Relaxed surfaces of TmCrF6 (Fm-3m)

Miller indices refer to the conventional cell with roughly a = 7.9 Å. A slab's termination, or an adsorbate's site, needn't be the most stable one. Unless it was free, the lattice is the bulk crystal's, which may come from another functional.

A (100) slab (4 Cr, 24 F and 4 Tm atoms), relaxed in r2SCAN+U:
32
Lattice="5.6984 0 0 0 5.6984 0 0 0 31.203" pbc="T T F"
F 0 0 7.636
Cr 0 0 9.416
F 1.374 1.374 9.481
F 4.324 1.374 9.481
F 1.374 4.324 9.481
F 4.324 4.324 9.481
Tm 2.849 2.849 9.683
F 0 0 11.418
F 2.849 2.849 11.726
Tm 0 0 13.519
F 1.502 1.502 13.611
F 4.196 1.502 13.611
F 1.502 4.196 13.611
F 4.196 4.196 13.611
Cr 2.849 2.849 13.654
F 2.849 2.849 15.542
F 0 0 15.661
Cr 0 0 17.549
F 1.347 1.347 17.593
F 4.351 1.347 17.593
F 1.347 4.351 17.593
F 4.351 4.351 17.593
Tm 2.849 2.849 17.685
F 0 0 19.477
F 2.849 2.849 19.785
Tm 0 0 21.519
F 1.475 1.475 21.722
F 4.224 1.475 21.722
F 1.475 4.224 21.722
F 4.224 4.224 21.722
Cr 2.849 2.849 21.788
F 2.849 2.849 23.567

A (100) slab (4 Cr, 24 F and 4 Tm atoms), relaxed in r2SCAN+U:
32
Lattice="5.6984 0 0 0 5.6984 0 0 0 31.632" pbc="T T F"
F 0 0 7.642
Tm 0 0 9.593
F 1.526 1.526 9.738
F 4.172 1.526 9.738
F 1.526 4.172 9.738
F 4.172 4.172 9.738
Cr 2.849 2.849 9.894
F 2.849 2.849 11.729
F 0 0 11.838
Cr 0 0 13.723
F 1.352 1.352 13.771
F 4.346 1.352 13.771
F 1.352 4.346 13.771
F 4.346 4.346 13.771
Tm 2.849 2.849 13.876
F 0 0 15.655
F 2.849 2.849 15.978
Tm 0 0 17.756
F 1.497 1.497 17.862
F 4.201 1.497 17.862
Cr 2.849 2.849 17.91
F 1.497 4.201 17.862
F 4.201 4.201 17.862
F 2.849 2.849 19.795
F 0 0 19.904
Cr 0 0 21.738
F 1.323 1.323 21.895
F 4.375 1.323 21.895
F 1.323 4.375 21.895
F 4.375 4.375 21.895
Tm 2.849 2.849 22.04
F 2.849 2.849 23.991
